Relaxed surfaces of HgBe2Te3 (Imm2)

Miller indices refer to the conventional cell with roughly a = 12.5 Å, b = 4.2 Å, c = 5.9 Å. A slab's termination, or an adsorbate's site, needn't be the most stable one. Unless it was free, the lattice is the bulk crystal's, which may come from another functional.

A (010) slab (10 Be, 5 Hg and 15 Te atoms), relaxed in r2SCAN:
30
Lattice="6.0206 0 0 0 12.5598 0 0 0 22.5787" pbc="T T F"
Te 0.988 6.28 6.782
Te 1.532 2.397 7.075
Te 1.532 10.163 7.075
Hg 0.252 0 7.555
Be 0.159 4.237 7.675
Be 0.159 8.323 7.675
Hg 2.737 6.28 9.016
Te 3.945 0 9.114
Be 2.763 2.156 9.183
Be 2.763 10.404 9.183
Te 4.416 4.007 9.261
Te 4.416 8.553 9.261
Hg 5.768 0 11.289
Te 1.428 2.305 11.289
Be 5.804 4.169 11.289
Te 1.006 6.28 11.289
Be 5.804 8.391 11.289
Te 1.428 10.255 11.289
Te 4.416 4.007 13.317
Te 4.416 8.553 13.317
Be 2.763 2.156 13.396
Be 2.763 10.404 13.396
Te 3.945 0 13.465
Hg 2.737 6.28 13.563
Be 0.159 4.237 14.903
Be 0.159 8.323 14.903
Hg 0.252 0 15.024
Te 1.532 2.397 15.504
Te 1.532 10.163 15.504
Te 0.988 6.28 15.797

A (100) slab (4 Be, 2 Hg and 6 Te atoms), relaxed in r2SCAN with the first 4 atoms held:
12
Lattice="4.1593 0 0 0 6.0206 0 0 0 24.6762" pbc="T T F"
Te 2.08 4.033 11.266
Hg 0 5.94 11.266
Be 2.08 2.869 13.41
Te 0 1.513 13.586
Te 2.08 4.454 7.203
Be 0 5.546 7.74
Te 0 1.55 8.958
Be 2.08 2.898 9.088
Te 2.08 4.554 15.208
Be 0 5.918 15.497
Hg 2.08 2.477 16.994
Te 0 0.838 17.738

A (312) slab (10 Be, 5 Hg and 15 Te atoms), relaxed in r2SCAN with the first 6 atoms held:
30
Lattice="7.268 0 0 0.1133 10.2681 0 0 0 23.1462" pbc="T T F"
Te 6.306 6.231 11.344
Be 3.633 0.043 11.558
Te 3.447 2.525 11.574
Hg 6.111 3.43 11.626
Be 1.372 6.887 11.608
Te 1.491 9.366 11.802
Te 1.608 9.686 6.858
Te 5.788 6.072 7.275
Te 3.715 2.699 7.483
Hg 1.031 7.13 7.744
Be 3.416 0.347 7.897
Be 5.775 3.792 7.97
Te 0.222 2.783 9.243
Hg 0.305 10.21 9.337
Be 4.922 6.917 9.412
Be 2.546 3.528 9.479
Te 4.819 9.414 9.495
Te 2.672 5.986 9.71
Te 5.096 9.637 13.49
Te 2.327 5.892 13.629
Be 2.478 3.424 13.717
Hg 5.01 6.845 13.803
Be 0.177 10.217 13.762
Te 0.204 2.444 13.907
Be 0.926 6.921 15.24
Be 5.905 3.64 15.256
Hg 3.176 0.334 15.409
Te 3.68 3.006 15.827
Te 0.96 9.228 15.88
Te 6.279 5.831 16.107

A (310) slab (20 Be, 10 Hg and 30 Te atoms), relaxed in r2SCAN:
60
Lattice="6.0206 0 0 0 17.7045 0 0 0 29.0843" pbc="T T F"
Hg 5.76 14.913 8.11
Te 3.786 13.205 8.349
Te 4.659 1.22 8.402
Te 1.089 4.615 8.532
Te 1.584 10.115 8.473
Be 5.929 8.665 8.639
Te 1.677 16.542 8.794
Te 4.263 7.207 8.853
Be 0.271 2.594 9.348
Hg 3.225 3.237 9.71
Hg 5.773 11.825 9.946
Be 2.828 14.752 10.076
Be 5.872 17.636 10.121
Be 2.821 8.748 10.183
Be 5.911 5.917 10.261
Te 4.496 16.024 11.403
Te 1.015 1.616 11.494
Te 1.456 7.259 11.583
Te 4.016 10.33 11.602
Te 1.451 13.404 11.662
Te 4.502 4.63 11.834
Hg 2.999 0.011 13.026
Be 5.859 14.714 12.974
Be 5.847 3.042 13.104
Be 2.839 5.916 13.106
Be 2.815 11.87 13.069
Hg 5.873 8.922 13.171
Te 4.493 13.161 14.344
Te 1.481 4.319 14.416
Te 0.99 16.328 14.418
Te 4.491 1.718 14.668
Te 4 7.413 14.666
Te 1.482 10.58 14.741
Hg 2.862 14.819 15.913
Be 5.849 0.121 15.979
Be 2.837 2.995 15.98
Be 5.826 11.871 16.015
Hg 6.009 6.025 16.058
Be 2.848 9.027 16.11
Te 1.492 1.407 17.251
Te 4.461 10.337 17.423
Te 1.006 13.411 17.482
Te 4.467 16.482 17.502
Te 4.026 4.42 17.59
Te 1.486 7.717 17.681
Be 2.901 0.119 18.823
Be 5.832 14.993 18.902
Be 2.862 6.104 18.963
Be 5.838 8.989 19.008
Hg 2.763 11.916 19.138
Hg 0.215 2.8 19.375
Be 3.281 3.443 19.736
Te 1.253 16.534 20.232
Te 4.688 7.199 20.29
Be 2.919 15.076 20.445
Te 4.099 1.421 20.552
Te 4.594 13.626 20.611
Te 1.649 4.817 20.683
Te 0.776 10.536 20.736
Hg 2.749 8.828 20.974
